Relaxed point defects in CuLi3O2 (P42/mcm)

Each is one defect in a periodic cell, named by the atoms that it adds and removes. Nearby atoms may have rearranged, and its site needn't be the most stable one. Unless it was free, the lattice is the bulk crystal's, which may come from another functional.

One interstitial O atom (Cu16Li48O33, charge -1, atomic moments summing to 0.9 μB), loosely relaxed in r2SCAN:
97
Lattice="0 0 -10.002 0 9.3964 -5.001 9.3964 0 -5.001" pbc="T T T"
Li 7.062 9.393 -18.753
O 6.02 8.072 -17.477
Li 7.147 9.376 -16.266
Li 7.063 7.029 -16.242
O 8.008 3.466 -15.004
Cu 9.334 4.758 -15.005
O 6.032 5.973 -15.004
O 3.561 7.891 -15.004
O 8.118 8.059 -15.002
Cu 4.819 9.273 -15.003
Li 7.031 2.347 -13.756
Li 7.018 4.69 -13.751
Li 7.064 7.026 -13.763
Li 0.019 7.072 -13.763
Li 2.377 7.058 -13.756
Li 9.342 2.428 -13.748
Li 4.717 6.947 -13.741
Li 7.144 9.372 -13.741
O 8.106 1.312 -12.513
O 5.989 3.366 -12.491
Cu 4.669 4.653 -12.481
Cu 9.387 4.705 -12.497
O 3.383 5.987 -12.495
O 8.087 6.004 -12.499
O 1.33 8.104 -12.516
O 6.021 8.069 -12.53
Cu 4.725 9.365 -12.453
Li 7.034 2.319 -11.251
Li 9.386 2.356 -11.254
Li 2.265 4.755 -11.265
Li 4.696 7.027 -11.253
Li 7.057 7.035 -11.253
Li 0.002 7.073 -11.255
Li 2.346 7.064 -11.251
Li 2.51 0.109 -11.207
Li 4.589 2.186 -11.208
Li 2.346 2.351 -11.163
Li 7.021 4.678 -11.244
O 6.203 1.134 -10.002
O 3.52 1.18 -9.999
O 0.993 1.503 -10.008
O 8.073 3.402 -10.003
O 3.189 3.706 -10.01
Cu 9.379 4.714 -10.004
Cu 4.653 4.764 -10.003
O 6.028 5.995 -10.002
O 1.229 6.084 -10.004
O 3.405 8.074 -10.002
O 8.097 8.064 -10.002
Cu 0.007 9.389 -10.003
Cu 4.717 9.376 -10.002
Li 2.35 2.35 -8.854
Li 2.513 0.106 -8.79
Li 4.597 2.178 -8.788
Li 7.036 2.317 -8.755
Li 9.389 2.358 -8.755
Li 7.019 4.675 -8.762
Li 4.697 7.031 -8.751
Li 7.057 7.034 -8.75
Li 0.004 7.074 -8.751
Li 2.348 7.061 -8.755
Li 2.266 4.753 -8.749
Cu 0.043 0.025 -7.525
O 8.104 1.312 -7.493
O 1.291 3.406 -7.483
O 5.987 3.364 -7.516
Cu 4.669 4.652 -7.526
Cu 9.384 4.706 -7.512
O 3.383 5.986 -7.512
O 8.085 6.005 -7.504
O 1.329 8.103 -7.492
Cu 4.724 9.369 -7.548
O 3.427 1.268 -7.296
Li 7.064 -0.001 -6.253
Li 9.337 2.428 -6.262
Li 2.339 4.706 -6.254
Li 7.018 4.693 -6.254
Li 4.717 6.946 -6.264
Li 2.377 7.061 -6.251
Li 2.353 0.014 -6.242
Li 4.681 2.341 -6.242
Li 7.028 2.349 -6.25
Li 2.333 2.362 -6.24
Li 0.018 7.07 -6.244
Cu 9.328 0.041 -5.002
O 1.266 1.327 -5.003
O 6.018 1.291 -5.001
O 3.368 3.43 -5.003
Cu 4.702 4.689 -5.002
O 1.294 6.02 -5.003
Li 2.352 0.013 -3.756
Li 4.684 2.343 -3.756
Li 2.335 2.361 -3.77
Li 2.337 4.705 -3.755
O 3.424 1.271 -2.703
Cu 0.042 0.025 -2.479
O 1.288 3.407 -2.531

O in place of one Li atom (Cu16Li47O33, charge -1), loosely relaxed in r2SCAN:
96
Lattice="0 0 -10.002 0 9.3964 -5.001 9.3964 0 -5.001" pbc="T T T"
Li 7.027 7.051 -16.298
Li 9.389 7.094 -16.304
Li 7.037 9.386 -16.26
Li 9.373 2.312 -16.188
O 7.907 3.535 -15.339
Cu 9.325 4.704 -15.277
O 5.964 6.043 -15.069
Cu 4.736 4.691 -14.997
O 3.393 8.052 -15.025
O 8.064 8.054 -15.033
Cu 4.68 9.375 -15.015
Li 7.006 0.212 -13.756
Li 5.13 2.379 -13.822
Li 8.481 2.476 -13.807
Li 7.03 4.544 -13.827
Li 4.682 7.049 -13.787
Li 7.033 6.983 -13.788
Li 9.371 6.981 -13.783
Li 2.34 7.051 -13.766
Li 7.018 9.366 -13.774
Li 2.372 4.671 -13.726
O 8.136 5.924 -12.559
O 1.278 3.417 -12.485
O 6.028 3.451 -12.462
Cu 4.705 4.722 -12.512
O 3.378 6.003 -12.531
O 1.298 8.093 -12.535
O 5.973 8.075 -12.54
Cu 9.361 9.35 -12.501
Cu 4.644 9.389 -12.516
O 3.366 1.237 -12.386
O 8.066 1.242 -12.397
Li 7.017 2.344 -11.299
Li 4.67 2.362 -11.283
Li 2.363 4.687 -11.289
Li 7.037 4.684 -11.285
Li 2.335 7.041 -11.3
Li 4.689 7.043 -11.277
Li 7.047 7.021 -11.309
Li 9.382 7.02 -11.279
Li 7.028 9.37 -11.273
Li 2.31 9.357 -11.236
Li 9.367 2.216 -11.108
Li 2.331 2.317 -11.129
O 1.352 1.149 -10.052
O 3.388 3.438 -10.052
O 1.229 6.046 -10.123
O 8.084 8.063 -10.061
O 5.973 1.276 -10.039
O 8.05 3.394 -9.96
Cu 4.692 4.722 -10.035
O 6 6.02 -10.037
O 3.371 8.045 -10.008
Cu 0.005 9.319 -9.966
Cu 4.667 9.358 -10.021
Cu 9.379 9.358 -10.007
O 0.576 3.712 -8.859
Li 2.254 4.631 -8.885
Li 2.362 0.011 -8.783
Li 4.455 2.346 -8.776
Li 6.96 2.33 -8.788
Li 6.995 4.707 -8.823
Li 2.305 7 -8.794
Li 4.671 7.036 -8.771
Li 7.021 7.111 -8.809
Li 9.381 7.056 -8.797
Li 2.346 9.338 -8.7
Li 1.78 2.317 -8.468
O 5.884 3.366 -7.578
Cu 9.356 4.717 -7.594
O 8.058 6.014 -7.574
Cu 0.002 0.004 -7.506
O 8.063 1.269 -7.539
Cu 4.609 4.678 -7.543
O 3.34 5.996 -7.515
O 1.265 8.029 -7.515
O 5.977 8.085 -7.532
Cu 4.687 9.386 -7.513
O 3.294 1.284 -7.448
Cu 0.058 4.582 -7.282
O 1.288 3.422 -6.63
Li 6.905 4.72 -6.383
Li 4.685 2.326 -6.269
Li 6.973 2.323 -6.34
Li 2.318 7.03 -6.264
Li 4.673 7.04 -6.274
Li 2.339 9.358 -6.245
Li 2.461 4.718 -6.123
Li 2.426 2.254 -5.963
O 5.991 1.223 -5.132
Cu 0.002 4.672 -4.971
O 1.293 6.009 -4.964
O 3.542 3.325 -4.852
O 1.339 1.179 -4.83
Li 0.013 2.292 -3.686
Li 2.461 2.31 -3.615

O in place of one Li atom (Cu16Li47O33, charge -3), loosely relaxed in r2SCAN:
96
Lattice="0 0 -10.002 0 9.3964 -5.001 9.3964 0 -5.001" pbc="T T T"
Li 9.393 7.071 -18.739
O 8.055 6.016 -17.477
O 6.013 8.105 -17.464
Li 7.077 4.709 -16.233
Li 7.03 7.064 -16.23
Li 9.371 7.091 -16.244
Li 4.701 7.154 -16.206
O 8.076 3.421 -14.962
Cu 4.696 4.77 -15.002
O 5.999 6.073 -14.964
O 8.029 8.116 -14.999
O 3.361 8.196 -14.964
Cu 9.356 9.394 -14.994
Cu 9.353 0.017 -14.904
Li 4.795 2.532 -13.809
Li 9.367 7.027 -13.753
Li 7.038 0.021 -13.726
Li 7.06 2.385 -13.725
Li 7.067 4.747 -13.721
Li 2.43 4.782 -13.738
Li 2.352 7.141 -13.716
Li 4.698 7.138 -13.705
Li 7.039 7.093 -13.702
Li 9.394 2.381 -13.645
O 3.872 1.618 -12.55
Cu 9.372 0.031 -12.458
Cu 4.813 0.105 -12.482
O 8.041 1.318 -12.471
O 6.114 3.543 -12.481
O 1.535 3.764 -12.457
Cu 9.38 4.727 -12.481
Cu 0.058 4.792 -12.47
Cu 4.753 4.814 -12.478
O 8.038 6.007 -12.476
O 3.486 6.163 -12.485
O 1.301 8.142 -12.473
O 5.958 8.117 -12.466
Cu 9.273 9.235 -12.449
Li 2.474 2.364 -11.448
Li 4.83 2.492 -11.253
Li 9.382 6.995 -11.252
Li 7.042 0.034 -11.212
Li 2.125 0.114 -11.162
Li 0.239 2.144 -11.244
Li 7.081 2.402 -11.234
Li 7.075 4.752 -11.227
Li 2.329 7.083 -11.236
Li 4.686 7.117 -11.203
Li 7.037 7.092 -11.231
Li 2.378 4.726 -11.047
O 3.526 3.342 -10.058
O 1.187 6.1 -10.101
Cu 4.666 0.092 -9.997
O 6.033 1.343 -9.989
O 8.081 3.44 -9.974
Cu 0.007 4.699 -9.981
Cu 4.697 4.744 -9.959
O 5.989 6.062 -9.966
O 3.375 8.103 -9.949
O 8.054 8.098 -9.94
O 1.24 1.342 -9.694
Li 4.707 2.391 -8.767
Li 7.014 0.02 -8.706
Li 2.35 0.18 -8.657
Li 7.088 2.358 -8.725
Li 2.334 2.663 -8.74
Li 7.082 4.706 -8.72
Li 2.293 6.75 -8.691
Li 4.645 7.139 -8.67
Li 7.018 7.059 -8.708
Li 2.12 9.295 -8.579
Cu 4.694 0.063 -7.465
O 7.912 1.205 -7.48
O 3.447 1.407 -7.48
O 6.03 3.442 -7.491
Cu 4.734 4.766 -7.492
O 1.17 7.807 -7.496
O 1.204 3.378 -7.357
O 3.528 6.133 -7.353
Li 2.365 4.732 -6.393
Li 4.71 2.412 -6.265
Li 2.335 0.014 -6.17
Li 7.004 0.029 -6.244
Li 0.011 2.383 -6.158
Li 2.343 2.378 -6.232
Li 7.095 2.359 -6.239
Li 2.346 7.095 -6.208
O 1.273 1.282 -5.152
O 5.997 1.347 -4.993
O 3.423 3.445 -5.048
Cu 4.648 0.057 -4.946
Cu 0.037 4.704 -4.945
O 1.316 6.048 -4.945
Li 0.17 2.092 -3.557
Li 2.385 2.257 -3.637
O 1.336 1.175 -2.424

O in place of one Li atom (Cu16Li47O33, charge -2, atomic moments summing to 0.9 μB), loosely relaxed in r2SCAN:
96
Lattice="0 0 -10.002 0 9.3964 -5.001 9.3964 0 -5.001" pbc="T T T"
O 8.047 6.04 -17.494
O 5.989 8.113 -17.492
Li 9.364 2.514 -16.291
Li 9.369 7.113 -16.257
Li 7.01 7.081 -16.247
O 7.765 3.618 -15.106
Cu 4.678 4.717 -14.989
Cu 9.201 4.769 -15.015
O 5.937 6.061 -15.024
O 3.463 7.98 -15
O 8.062 8.097 -14.996
Cu 4.727 9.337 -14.997
Cu 9.384 9.392 -14.987
Li 8.791 2.509 -13.875
Li 7.05 0.29 -13.778
Li 5.134 2.387 -13.794
Li 2.331 7.015 -13.759
Li 4.681 7.031 -13.756
Li 7.013 7.007 -13.768
Li 7.043 9.382 -13.755
Li 6.894 4.53 -13.711
Li 2.33 4.678 -13.717
Li 9.363 7.104 -13.739
Li 2.469 9.271 -13.708
Cu 4.613 4.711 -12.46
O 3.369 6.042 -12.519
O 8.061 5.998 -12.523
O 1.294 8.061 -12.492
O 5.999 8.091 -12.51
Cu 4.683 9.386 -12.489
O 3.351 1.244 -12.436
O 8.116 1.295 -12.444
O 5.932 3.444 -12.377
Cu 9.364 4.703 -12.442
Li 7.063 0.012 -11.263
Li 4.655 2.335 -11.254
Li 7.022 2.349 -11.31
Li 9.39 2.341 -11.263
Li 9.37 7.043 -11.256
Li 7.017 7.052 -11.261
Li 6.998 4.692 -11.238
Li 2.299 6.961 -11.244
Li 4.653 7.036 -11.248
Li 2.328 9.356 -11.223
Li 2.092 4.414 -11.089
Li 2.262 2.235 -11.042
O 1.579 0.846 -9.974
O 6.027 1.246 -10.011
O 3.533 3.311 -9.996
O 8.052 3.401 -9.999
Cu 4.7 4.709 -9.992
Cu 9.359 4.704 -9.995
O 5.978 6.047 -9.991
O 1.131 6.086 -9.995
O 3.346 8.031 -9.979
O 8.055 8.101 -10.032
Cu 4.651 9.339 -10
O 0.929 3.31 -9.901
Li 7.005 2.347 -8.767
Li 2.144 4.401 -8.803
Li 6.997 4.726 -8.763
Li 7.014 7.144 -8.759
Li 1.96 2.218 -8.682
Li 4.577 2.303 -8.749
Li 2.296 6.958 -8.743
Li 4.657 7.035 -8.737
Li 9.369 7.049 -8.749
Li 2.326 9.358 -8.719
Cu 9.344 4.733 -7.553
Cu 0.028 0.015 -7.511
O 8.087 1.336 -7.489
O 5.92 3.376 -7.545
Cu 4.619 4.677 -7.521
O 3.375 6.021 -7.472
O 1.272 8.064 -7.492
O 3.344 1.265 -7.438
O 1.299 3.466 -7.203
Li 6.875 4.752 -6.293
Li 2.445 9.269 -6.257
Li 7.044 0.004 -6.249
Li 2.347 2.339 -6.152
Li 4.652 2.319 -6.249
Li 6.97 2.375 -6.233
Li 2.357 4.7 -6.21
Li 2.328 7.016 -6.235
Li 4.675 7.03 -6.244
O 5.953 1.227 -5.123
O 3.439 3.376 -4.971
O 1.27 6.012 -4.989
Cu 0.046 9.303 -4.992
O 1.326 1.255 -4.948
Li 0.029 2.349 -3.77
Li 2.454 2.332 -3.687
O 1.252 3.429 -2.65
Cu 0.001 0.03 -2.469
Cu 4.694 0.01 -2.503

O in place of one Cu atom (Cu15Li48O33, charge -1), loosely relaxed in r2SCAN:
96
Lattice="0 0 -10.002 0 9.3964 -5.001 9.3964 0 -5.001" pbc="T T T"
Li 9.382 7.189 -18.812
O 8.068 5.981 -17.46
O 5.974 8.07 -17.459
Li 9.381 7.047 -16.262
Li 7.044 9.388 -16.271
Li 7.06 4.692 -16.249
Li 7.037 7.045 -16.219
Li 4.683 7.063 -16.249
O 8.09 3.386 -15.006
Cu 4.699 4.703 -15.004
O 5.995 6.001 -15
O 3.378 8.097 -15.004
O 8.088 8.092 -15.001
Li 7.228 0.007 -13.836
Li 4.715 2.344 -13.753
Li 2.339 4.719 -13.753
Li 7.058 4.689 -13.758
Li 7.04 7.043 -13.777
Li 4.687 7.064 -13.757
Li 7.067 2.348 -13.749
Li 2.343 7.071 -13.747
Li 9.383 7.052 -13.737
Li 7.045 9.387 -13.744
Cu 4.7 0.008 -12.501
O 3.424 1.339 -12.528
O 8.101 1.309 -12.503
O 1.335 3.429 -12.528
O 6.009 3.398 -12.506
Cu 0.004 4.702 -12.499
Cu 4.704 4.707 -12.504
O 3.395 6.014 -12.502
O 8.067 5.981 -12.541
O 1.3 8.1 -12.503
O 5.98 8.076 -12.539
Li 6.95 6.96 -11.359
Li 7.056 2.336 -11.256
Li 4.699 2.354 -11.257
Li 2.352 4.707 -11.255
Li 7.062 4.665 -11.253
Li 2.329 7.063 -11.255
Li 4.655 7.064 -11.252
Li 2.201 0.049 -11.174
Li 0.041 2.202 -11.172
Li 2.366 2.374 -11.245
Li 9.388 7.213 -11.178
Cu 4.669 0.017 -10.003
O 5.997 1.309 -10.006
O 1.375 1.384 -10.009
O 3.42 3.424 -10.005
O 8.091 3.404 -10.005
Cu 0.012 4.675 -10.003
Cu 4.702 4.705 -10.003
Cu 9.387 4.73 -10.004
O 1.306 6.002 -10.003
O 5.986 5.989 -9.999
O 7.856 7.818 -9.994
O 3.4 8.096 -10.005
O 8.894 8.932 -10.018
Cu 4.732 9.388 -10.004
Li 2.187 0.042 -8.845
Li 0.041 2.2 -8.843
Li 7.056 2.336 -8.757
Li 2.367 2.37 -8.77
Li 4.701 2.355 -8.753
Li 2.349 4.704 -8.752
Li 7.06 4.663 -8.755
Li 2.332 7.06 -8.752
Li 4.656 7.064 -8.752
Li 6.948 6.958 -8.633
Cu 0.007 0.01 -7.5
Cu 4.7 0.01 -7.508
O 3.422 1.338 -7.485
O 8.101 1.313 -7.512
O 1.335 3.429 -7.485
O 6.009 3.398 -7.505
Cu 0.004 4.705 -7.507
Cu 4.703 4.706 -7.502
O 3.394 6.012 -7.502
O 1.307 8.104 -7.507
Li 2.359 0.026 -6.276
Li 4.715 2.342 -6.257
Li 7.068 2.35 -6.264
Li 0.019 2.36 -6.276
Li 2.364 2.371 -6.256
Li 2.341 4.721 -6.256
Li 2.342 7.073 -6.26
Li 7.22 0.01 -6.189
Cu 0.007 0.01 -5.001
O 1.32 1.323 -5.008
O 6.041 1.291 -5.006
O 3.404 3.406 -5.005
O 1.293 6.039 -5.001
Li 2.365 2.368 -3.757
Li 2.357 0.021 -3.734
Li 0.018 2.362 -3.735
Cu 0.009 0.013 -2.501

O in place of one Cu atom (Cu15Li48O33, charge -2, atomic moments summing to 1 μB), loosely relaxed in r2SCAN:
96
Lattice="0 0 -10.002 0 9.3964 -5.001 9.3964 0 -5.001" pbc="T T T"
O 9.341 9.38 -19.006
Cu 9.395 4.744 -17.525
Li 7.027 7.03 -16.29
O 8.102 3.336 -14.978
Cu 4.702 4.705 -14.997
O 5.993 5.996 -15.028
O 3.336 8.101 -14.987
O 8.09 8.09 -15.007
Li 4.761 2.351 -13.762
Li 7.052 4.633 -13.765
Li 2.348 4.756 -13.765
Li 7.022 7.017 -13.817
Li 9.387 7.01 -13.782
Li 4.639 7.055 -13.77
Li 7.008 9.38 -13.774
Li 7.12 2.275 -13.609
Li 2.283 7.115 -13.624
O 8.05 5.913 -12.613
O 5.916 8.052 -12.613
Cu 4.75 0.002 -12.526
O 6.01 3.389 -12.465
Cu 4.699 4.701 -12.493
O 3.387 6.011 -12.469
O 8.072 1.34 -12.202
O 1.331 8.08 -12.236
Li 2.476 2.479 -11.388
Li 6.905 6.91 -11.415
Li 6.983 0.007 -11.287
Li 2.351 0.164 -11.327
Li 0.162 2.337 -11.327
Li 0 6.984 -11.303
Li 9.228 7.059 -11.319
Li 7.077 9.235 -11.311
Li 4.734 2.333 -11.241
Li 2.334 4.74 -11.244
Li 7.065 4.663 -11.242
Li 4.655 7.063 -11.246
Li 7.034 2.369 -11.109
Li 2.359 7.043 -11.126
O 1.501 1.497 -10.293
O 7.871 7.864 -10.301
Cu 4.616 0.025 -9.991
O 3.424 3.425 -10.017
Cu 0.025 4.617 -9.993
Cu 4.691 4.691 -9.992
Cu 9.374 4.779 -9.993
O 5.955 5.956 -10.033
Cu 4.775 9.374 -9.997
O 5.95 1.318 -9.936
O 8.078 3.45 -9.933
O 1.317 5.953 -9.948
O 3.445 8.078 -9.946
Li 1.791 0.022 -9.11
Li 0.026 1.824 -9.107
Li 9.32 7.531 -9.065
Li 7.492 9.308 -9.051
Li 7.028 7.011 -8.866
Li 2.357 2.347 -8.842
Li 4.681 2.371 -8.721
Li 7.043 2.35 -8.685
Li 2.369 4.674 -8.726
Li 7.028 4.702 -8.727
Li 2.356 7.038 -8.696
Li 4.713 7.033 -8.735
Cu 4.661 0.009 -7.521
O 8.106 1.293 -7.51
O 3.454 1.39 -7.462
O 6.014 3.392 -7.456
O 1.388 3.451 -7.467
Cu 0.008 4.658 -7.522
Cu 4.703 4.703 -7.482
O 3.395 6.014 -7.462
O 8.024 5.962 -7.488
O 5.973 8.031 -7.498
O 1.297 8.103 -7.52
Cu 0.001 0.012 -7.207
Li 2.423 0.014 -6.312
Li 0.01 2.426 -6.3
Li 2.381 2.383 -6.267
Li 4.659 7.071 -6.254
Li 4.745 2.339 -6.24
Li 7.108 2.288 -6.201
Li 2.339 4.747 -6.245
Li 7.069 4.661 -6.248
Li 2.288 7.109 -6.211
O 1.316 1.315 -4.995
O 6.056 1.297 -4.971
O 3.411 3.414 -5.003
O 1.299 6.057 -4.98
Cu 0.005 0.004 -4.893
Li 2.391 0.01 -3.784
Li 0.015 2.393 -3.78
Li 2.382 2.378 -3.797
O 3.483 1.347 -2.596
O 1.346 3.48 -2.597
Cu 0.006 0.001 -2.413

Li in place of one O atom (Cu16Li49O31, charge -1), relaxed in r2SCAN:
96
Lattice="0 0 -10.002 0 9.3964 -5.001 9.3964 0 -5.001" pbc="T T T"
Li 7.046 7.032 -16.274
Li 9.374 7.08 -16.305
Li 4.727 7.025 -16.213
Cu 9.346 9.392 -15.05
O 8.043 3.421 -15.004
Cu 4.676 4.725 -14.982
Cu 9.317 4.747 -15.009
O 6.074 5.933 -15.01
O 3.489 7.529 -14.954
O 8.08 8.064 -15.031
Li 2.326 8.73 -14.032
Li 7.036 2.324 -13.762
Li 7.011 4.688 -13.753
Li 4.762 7.006 -13.759
Li 7.043 7.049 -13.768
Li 9.372 7.098 -13.773
Li 9.339 2.452 -13.68
Li 2.37 6.72 -13.721
O 1.304 8.002 -12.556
O 8.123 1.316 -12.506
O 6.003 3.347 -12.5
Cu 4.667 4.598 -12.452
Cu 9.352 4.747 -12.473
O 8.038 6.021 -12.499
O 5.932 8.093 -12.53
O 3.333 5.845 -12.369
Li 2.461 2.323 -11.366
Li 4.831 2.142 -11.263
Li 7.098 2.339 -11.253
Li 9.374 2.344 -11.25
Li 2.313 7.028 -11.259
Li 4.648 7.024 -11.275
Li 7.009 0.001 -11.246
Li 2.244 4.67 -11.204
Li 6.989 4.696 -11.242
Li 7.002 7.07 -11.249
Li 9.349 7.135 -11.241
Cu 4.251 0.132 -10.055
O 3.371 8.095 -10.066
Cu 4.697 9.39 -10.061
Cu 0.177 0.274 -10.044
O 6.187 1.261 -10.031
O 8.074 3.408 -10.007
Cu 4.585 4.648 -9.971
Cu 9.334 4.711 -9.998
O 5.936 5.952 -10.012
O 1.213 6.064 -10.019
O 8.102 8.135 -10.032
O 3.148 3.457 -9.865
Li 2.468 1.599 -9.127
Li 4.874 2.162 -8.853
Li 6.972 -0.001 -8.818
Li 7.096 2.343 -8.782
Li 9.365 2.335 -8.77
Li 7.02 4.693 -8.764
Li 2.121 4.873 -8.816
Li 4.684 7.043 -8.78
Li 2.335 7.099 -8.798
Li 7.037 7.051 -8.793
Li 9.375 7.103 -8.82
Li 7.118 9.393 -8.802
Li 3.01 3.201 -7.991
Cu 0.088 0.038 -7.634
Cu 4.615 0.047 -7.607
O 3.334 5.936 -7.609
O 1.288 8.083 -7.564
O 8.072 1.326 -7.516
O 6.023 3.422 -7.516
Cu 4.723 4.729 -7.493
Cu 9.38 4.701 -7.519
O 8.076 6.002 -7.534
O 5.986 8.054 -7.513
Cu 4.679 9.355 -7.522
O 1.278 3.46 -7.413
O 3.439 1.526 -7.348
Li 2.358 9.367 -6.517
Li 2.354 0.014 -6.397
Li 7.068 0.005 -6.269
Li 7.031 2.345 -6.259
Li 9.299 2.417 -6.315
Li 2.337 6.99 -6.283
Li 4.731 2.377 -6.212
Li 7.037 4.693 -6.248
Li 2.293 4.758 -6.165
Li 2.284 2.356 -6.11
O 1.234 1.312 -5.014
O 5.992 1.315 -5.019
O 3.334 3.451 -4.968
O 1.214 5.996 -5.027
Li 2.329 0.018 -3.908
Li 2.291 2.327 -3.789
Li 4.673 2.335 -3.785
Li 2.333 4.558 -3.682
O 3.385 1.282 -2.751
Cu 0.017 0.048 -2.477
O 1.271 3.362 -2.494

Li in place of one O atom (Cu16Li49O31, charge -3), loosely relaxed in r2SCAN:
96
Lattice="0 0 -10.002 0 9.3964 -5.001 9.3964 0 -5.001" pbc="T T T"
Li 9.341 7.185 -18.786
O 8.064 5.978 -17.472
O 5.976 8.029 -17.435
Li 4.694 7.091 -16.188
Li 7.056 7.056 -16.224
O 7.963 3.475 -15.006
Cu 9.33 4.721 -14.986
Cu 4.682 4.785 -15.007
O 6.058 6.001 -14.984
O 8.116 8.087 -14.978
O 3.378 7.621 -14.947
Li 7.255 0 -13.824
Li 2.394 4.677 -13.755
Li 7.011 2.32 -13.736
Li 7.005 4.719 -13.739
Li 2.286 6.856 -13.668
Li 4.674 7.071 -13.734
Li 7.03 7.072 -13.739
Li 9.358 7.07 -13.682
Li 2.502 9.002 -13.685
Li 9.219 2.496 -13.588
Cu 4.73 0.004 -12.498
O 6.01 3.432 -12.507
O 1.468 3.57 -12.468
Cu 0.034 4.729 -12.479
Cu 4.717 4.726 -12.48
O 7.983 5.979 -12.486
O 1.294 7.996 -12.452
O 5.966 8.067 -12.534
O 8.012 1.319 -12.435
Cu 9.357 4.759 -12.443
O 3.44 6.036 -12.399
Li 2.558 1.477 -11.677
Li 4.723 2.355 -11.313
Li 2.436 4.866 -11.282
Li 0.002 7.118 -11.275
Li 7.021 0.041 -11.24
Li 7.013 2.35 -11.228
Li 9.344 2.291 -11.237
Li 7.015 4.71 -11.234
Li 2.339 7.094 -11.192
Li 4.677 7.108 -11.229
Li 6.986 7.065 -11.216
Li 9.283 7.147 -11.178
Li 1.642 3.017 -10.66
Cu 4.213 0.329 -10.114
Cu 0.943 0.854 -10.035
O 6.042 1.294 -10.006
O 8.014 3.388 -9.988
Cu 4.627 4.72 -9.976
O 1.272 5.991 -10.024
O 5.961 5.986 -9.983
O 8.044 8.026 -9.977
O 3.372 8.107 -9.968
Cu 0.004 9.395 -9.959
O 3.247 3.517 -9.919
Cu 9.329 4.633 -9.947
Li 7.008 0.056 -8.755
Li 4.654 2.325 -8.794
Li 6.975 2.348 -8.775
Li 9.318 2.207 -8.7
Li 2.285 4.693 -8.69
Li 7.024 4.696 -8.731
Li 2.305 7.018 -8.727
Li 7.012 7.047 -8.738
Li 4.664 7.073 -8.705
Li 2.366 2.161 -8.553
Cu 0.225 0.211 -7.855
O 7.898 1.302 -7.554
Cu 4.731 0.031 -7.511
O 5.98 3.433 -7.515
Cu 4.68 4.703 -7.5
O 3.364 5.943 -7.543
O 1.268 3.455 -7.42
O 1.192 7.711 -7.421
O 3.499 1.375 -7.27
Li 2.316 0.047 -6.282
Li 6.886 2.329 -6.305
Li 8.968 2.304 -6.348
Li 7.303 0.002 -6.214
Li 2.318 2.36 -6.207
Li 4.662 2.41 -6.228
Li 2.303 4.591 -6.22
Li 7.011 4.718 -6.248
Li 2.278 6.693 -6.199
Li 2.392 8.662 -6.21
Cu 4.727 0.011 -4.994
O 1.253 1.346 -5.04
O 6.013 1.347 -5.015
O 3.366 3.493 -5.045
O 1.252 5.858 -4.888
Li 4.782 2.491 -3.888
Li 2.406 0.093 -3.827
Li 2.326 2.425 -3.82
O 3.641 1.403 -3.05
Cu 0.425 0.208 -2.205

Li in place of one O atom (Cu16Li49O31, charge -2, atomic moments summing to 0.5 μB), loosely relaxed in r2SCAN:
96
Lattice="0 0 -10.002 0 9.3964 -5.001 9.3964 0 -5.001" pbc="T T T"
Li 9.38 7.202 -18.791
Li 7.304 9.383 -18.829
Li 4.719 7.022 -16.248
Li 7.071 7.032 -16.234
O 7.922 3.495 -15.003
Cu 4.69 4.722 -15.006
Cu 9.278 4.765 -14.969
O 6.019 5.993 -14.997
O 3.452 7.854 -15.005
O 8.113 8.087 -14.99
Cu 4.574 9.386 -15.028
Li 4.711 7.044 -13.752
Li 7.044 7.045 -13.755
Li 6.966 2.31 -13.735
Li 2.389 4.7 -13.741
Li 6.986 4.704 -13.733
Li 2.33 6.969 -13.73
Li 9.379 7.118 -13.676
Li 9.146 2.498 -13.557
Li 2.516 9.2 -13.623
O 5.978 3.41 -12.497
Cu 0.063 4.705 -12.469
Cu 4.709 4.712 -12.491
O 3.442 6.036 -12.48
O 8.017 5.984 -12.505
O 1.316 8.015 -12.459
O 5.999 8.038 -12.518
Cu 4.764 9.392 -12.469
O 7.977 1.319 -12.412
O 1.501 3.536 -12.415
Cu 9.382 4.769 -12.447
Li 2.26 1.852 -11.736
Li 7.077 0.007 -11.278
Li 4.593 2.29 -11.286
Li 2.49 4.833 -11.305
Li 0.019 7.122 -11.293
Li 9.331 2.306 -11.222
Li 6.962 2.352 -11.231
Li 7.026 4.696 -11.237
Li 7.031 7.037 -11.218
Li 2.352 7.064 -11.235
Li 4.703 7.055 -11.248
Li 9.364 7.219 -11.187
Li 7.31 9.374 -11.21
Li 1.504 3.164 -10.458
Cu 0.831 0.893 -10.013
O 5.915 1.317 -10.022
O 8.038 3.389 -9.983
Cu 4.636 4.663 -9.981
Cu 9.363 4.67 -9.951
O 1.306 5.945 -10.036
O 5.966 5.944 -9.993
O 8.077 8.018 -9.988
O 3.389 8.066 -9.99
Cu 0.001 9.394 -9.981
Cu 4.72 9.366 -10.003
O 3.263 3.427 -9.926
Li 4.591 2.28 -8.777
Li 6.928 2.344 -8.786
Li 2.336 6.998 -8.766
Li 7.049 7.019 -8.761
Li 7.042 0.004 -8.726
Li 9.275 2.217 -8.734
Li 2.322 4.705 -8.672
Li 7.039 4.677 -8.733
Li 4.694 7.03 -8.742
Li 2.347 9.39 -8.739
Li 2.292 2.198 -8.508
Cu 0.225 0.232 -7.807
O 7.866 1.298 -7.582
O 5.946 3.404 -7.521
Cu 4.67 4.685 -7.503
O 8.087 5.948 -7.478
O 3.39 5.967 -7.519
O 1.279 7.858 -7.507
O 6.011 8.003 -7.467
Cu 4.792 9.365 -7.545
O 1.295 3.477 -7.41
O 3.472 1.308 -7.339
Li 8.912 2.344 -6.356
Li 6.843 2.306 -6.299
Li 6.993 4.7 -6.26
Li 2.313 6.848 -6.251
Li 2.464 8.957 -6.301
Li 2.321 0.002 -6.238
Li 2.303 2.339 -6.217
Li 4.627 2.362 -6.231
Li 2.327 4.638 -6.202
O 1.262 1.327 -5.015
O 5.966 1.327 -4.999
O 3.373 3.431 -5.024
O 1.306 5.925 -4.94
Li 2.338 2.376 -3.848
Li 4.717 2.392 -3.82
O 3.575 1.317 -2.805
Cu 0.333 0.256 -2.191
